Relaxed structures: NaBaNb2O6

In NaBaNb2O6, every Nb atom was replaced by Ti, Zr or Ta. Each began in the structure of NaBaNb2O6, and the atoms and the lattice relaxed within its symmetry.

NaBaNb2O6 (P4/mmm), relaxed in LDA (VASP):
{"group": "P4/mmm", "cell": {"a": 5.675, "c": 4.024}, "sites": [["Ba", "1c", 0.5, 0.5, 0], ["Na", "1a", 0, 0, 0], ["Nb", "2e", 0, 0.5, 0.5], ["O", "2f", 0, 0.5, 0], ["O", "4k", 0.2525, 0.2525, 0.5]]}

NaBaNb2O6 (P4/mmm), relaxed in BEEF-vdW (VASP):
{"group": "P4/mmm", "cell": {"a": 5.737, "c": 4.072}, "sites": [["Ba", "1c", 0.5, 0.5, 0], ["Na", "1a", 0, 0, 0], ["Nb", "2e", 0, 0.5, 0.5], ["O", "2f", 0, 0.5, 0], ["O", "4k", 0.2513, 0.2513, 0.5]]}

NaBaNb2O6 (P4/mmm), relaxed in r2SCAN+SOC (our DFT code):
{"group": "P4/mmm", "cell": {"a": 5.692, "c": 4.039}, "sites": [["Ba", "1c", 0.5, 0.5, 0], ["Na", "1a", 0, 0, 0], ["Nb", "2e", 0, 0.5, 0.5], ["O", "2f", 0, 0.5, 0], ["O", "4k", 0.2514, 0.2514, 0.5]]}

NaBaTi2O6 (P4/mmm), unstable to distortion according to a learned potential, relaxed in PBEsol (our DFT code):
{"group": "P4/mmm", "cell": {"a": 5.533, "c": 3.928}, "sites": [["Ba", "1c", 0.5, 0.5, 0], ["Na", "1a", 0, 0, 0], ["O", "2f", 0, 0.5, 0], ["O", "4k", 0.2505, 0.2505, 0.5], ["Ti", "2e", 0, 0.5, 0.5]]}

NaBaTi2O6 (P4/mmm), unstable to distortion according to a learned potential, relaxed in LDA (VASP):
{"group": "P4/mmm", "cell": {"a": 5.493, "c": 3.899}, "sites": [["Ba", "1c", 0.5, 0.5, 0], ["Na", "1a", 0, 0, 0], ["O", "2f", 0, 0.5, 0], ["O", "4k", 0.2504, 0.2504, 0.5], ["Ti", "2e", 0, 0.5, 0.5]]}

NaBaTi2O6 (P4/mmm), unstable to distortion according to a learned potential, relaxed in BEEF-vdW (VASP):
{"group": "P4/mmm", "cell": {"a": 5.615, "c": 3.99}, "sites": [["Ba", "1c", 0.5, 0.5, 0], ["Na", "1a", 0, 0, 0], ["O", "2f", 0, 0.5, 0], ["O", "4k", 0.25, 0.25, 0.5], ["Ti", "2e", 0, 0.5, 0.5]]}

NaBaTi2O6 (P4/mmm), unstable to distortion according to a learned potential, relaxed in r2SCAN+SOC (our DFT code):
{"group": "P4/mmm", "cell": {"a": 5.555, "c": 3.945}, "sites": [["Ba", "1c", 0.5, 0.5, 0], ["Na", "1a", 0, 0, 0], ["O", "2f", 0, 0.5, 0], ["O", "4k", 0.2498, 0.2498, 0.5], ["Ti", "2e", 0, 0.5, 0.5]]}

NaBaTi2O6 (P4/mmm), unstable to distortion according to a learned potential, relaxed in HSE06 (our DFT code):
{"group": "P4/mmm", "cell": {"a": 5.532, "c": 3.933}, "sites": [["Ba", "1c", 0.5, 0.5, 0], ["Na", "1a", 0, 0, 0], ["O", "2f", 0, 0.5, 0], ["O", "4k", 0.25, 0.25, 0.5], ["Ti", "2e", 0, 0.5, 0.5]]}

NaBaZr2O6 (P4/mmm), relaxed in PBEsol (our DFT code):
{"group": "P4/mmm", "cell": {"a": 5.879, "c": 4.166}, "sites": [["Ba", "1c", 0.5, 0.5, 0], ["Na", "1a", 0, 0, 0], ["O", "2f", 0, 0.5, 0], ["O", "4k", 0.2562, 0.2562, 0.5], ["Zr", "2e", 0, 0.5, 0.5]]}

NaBaZr2O6 (P4/mmm), relaxed in LDA (VASP):
{"group": "P4/mmm", "cell": {"a": 5.839, "c": 4.139}, "sites": [["Ba", "1c", 0.5, 0.5, 0], ["Na", "1a", 0, 0, 0], ["O", "2f", 0, 0.5, 0], ["O", "4k", 0.2566, 0.2566, 0.5], ["Zr", "2e", 0, 0.5, 0.5]]}

NaBaZr2O6 (P4/mmm), relaxed in BEEF-vdW (VASP):
{"group": "P4/mmm", "cell": {"a": 5.952, "c": 4.22}, "sites": [["Ba", "1c", 0.5, 0.5, 0], ["Na", "1a", 0, 0, 0], ["O", "2f", 0, 0.5, 0], ["O", "4k", 0.2551, 0.2551, 0.5], ["Zr", "2e", 0, 0.5, 0.5]]}

NaBaZr2O6 (P4/mmm), relaxed in r2SCAN+SOC (our DFT code):
{"group": "P4/mmm", "cell": {"a": 5.905, "c": 4.187}, "sites": [["Ba", "1c", 0.5, 0.5, 0], ["Na", "1a", 0, 0, 0], ["O", "2f", 0, 0.5, 0], ["O", "4k", 0.2555, 0.2555, 0.5], ["Zr", "2e", 0, 0.5, 0.5]]}

NaBaZr2O6 (P4/mmm), relaxed in HSE06 (our DFT code):
{"group": "P4/mmm", "cell": {"a": 5.886, "c": 4.176}, "sites": [["Ba", "1c", 0.5, 0.5, 0], ["Na", "1a", 0, 0, 0], ["O", "2f", 0, 0.5, 0], ["O", "4k", 0.2554, 0.2554, 0.5], ["Zr", "2e", 0, 0.5, 0.5]]}

NaBaTa2O6 (P4/mmm), relaxed in PBEsol (our DFT code):
{"group": "P4/mmm", "cell": {"a": 5.67, "c": 4.02}, "sites": [["Ba", "1c", 0.5, 0.5, 0], ["Na", "1a", 0, 0, 0], ["O", "2f", 0, 0.5, 0], ["O", "4k", 0.2514, 0.2514, 0.5], ["Ta", "2e", 0, 0.5, 0.5]]}

NaBaTa2O6 (P4/mmm), relaxed in LDA (VASP):
{"group": "P4/mmm", "cell": {"a": 5.638, "c": 3.997}, "sites": [["Ba", "1c", 0.5, 0.5, 0], ["Na", "1a", 0, 0, 0], ["O", "2f", 0, 0.5, 0], ["O", "4k", 0.2517, 0.2517, 0.5], ["Ta", "2e", 0, 0.5, 0.5]]}

NaBaTa2O6 (P4/mmm), relaxed in BEEF-vdW (VASP):
{"group": "P4/mmm", "cell": {"a": 5.739, "c": 4.071}, "sites": [["Ba", "1c", 0.5, 0.5, 0], ["Na", "1a", 0, 0, 0], ["O", "2f", 0, 0.5, 0], ["O", "4k", 0.251, 0.251, 0.5], ["Ta", "2e", 0, 0.5, 0.5]]}

NaBaTa2O6 (P4/mmm), relaxed in r2SCAN+SOC (our DFT code):
{"group": "P4/mmm", "cell": {"a": 5.683, "c": 4.032}, "sites": [["Ba", "1c", 0.5, 0.5, 0], ["Na", "1a", 0, 0, 0], ["O", "2f", 0, 0.5, 0], ["O", "4k", 0.251, 0.251, 0.5], ["Ta", "2e", 0, 0.5, 0.5]]}

NaBaTa2O6 (P4/mmm), relaxed in HSE06 (our DFT code):
{"group": "P4/mmm", "cell": {"a": 5.674, "c": 4.024}, "sites": [["Ba", "1c", 0.5, 0.5, 0], ["Na", "1a", 0, 0, 0], ["O", "2f", 0, 0.5, 0], ["O", "4k", 0.2511, 0.2511, 0.5], ["Ta", "2e", 0, 0.5, 0.5]]}

NaBaZr2O6 (P4/mmm), held on the lattice of NaBaNb2O6, relaxed in r2SCAN (our DFT code):
{"group": "P4/mmm", "cell": {"a": 5.693, "c": 4.038}, "sites": [["Ba", "1c", 0.5, 0.5, 0], ["Na", "1a", 0, 0, 0], ["O", "2f", 0, 0.5, 0], ["O", "4k", 0.2534, 0.2534, 0.5], ["Zr", "2e", 0, 0.5, 0.5]]}

NaBaZr2O6 (P4/mmm), held on the lattice of NaBaNb2O6, relaxed in PBEsol (our DFT code):
{"group": "P4/mmm", "cell": {"a": 5.671, "c": 4.021}, "sites": [["Ba", "1c", 0.5, 0.5, 0], ["Na", "1a", 0, 0, 0], ["O", "2f", 0, 0.5, 0], ["O", "4k", 0.2543, 0.2543, 0.5], ["Zr", "2e", 0, 0.5, 0.5]]}

NaBaZr2O6 (P4/mmm), held on the lattice of NaBaNb2O6, relaxed in LDA (VASP):
{"group": "P4/mmm", "cell": {"a": 5.675, "c": 4.024}, "sites": [["Ba", "1c", 0.5, 0.5, 0], ["Na", "1a", 0, 0, 0], ["O", "2f", 0, 0.5, 0], ["O", "4k", 0.2551, 0.2551, 0.5], ["Zr", "2e", 0, 0.5, 0.5]]}

NaBaZr2O6 (P4/mmm), held on the lattice of NaBaNb2O6, relaxed in BEEF-vdW (VASP):
{"group": "P4/mmm", "cell": {"a": 5.737, "c": 4.072}, "sites": [["Ba", "1c", 0.5, 0.5, 0], ["Na", "1a", 0, 0, 0], ["O", "2f", 0, 0.5, 0], ["O", "4k", 0.2531, 0.2531, 0.5], ["Zr", "2e", 0, 0.5, 0.5]]}

NaBaZr2O6 (P4/mmm), held on the lattice of NaBaNb2O6, relaxed in r2SCAN+SOC (our DFT code):
{"group": "P4/mmm", "cell": {"a": 5.692, "c": 4.039}, "sites": [["Ba", "1c", 0.5, 0.5, 0], ["Na", "1a", 0, 0, 0], ["O", "2f", 0, 0.5, 0], ["O", "4k", 0.2533, 0.2533, 0.5], ["Zr", "2e", 0, 0.5, 0.5]]}

NaBaZr2O6 (P4/mmm), held on the lattice of NaBaNb2O6, relaxed in HSE06 (our DFT code):
{"group": "P4/mmm", "cell": {"a": 5.668, "c": 4.02}, "sites": [["Ba", "1c", 0.5, 0.5, 0], ["Na", "1a", 0, 0, 0], ["O", "2f", 0, 0.5, 0], ["O", "4k", 0.2533, 0.2533, 0.5], ["Zr", "2e", 0, 0.5, 0.5]]}
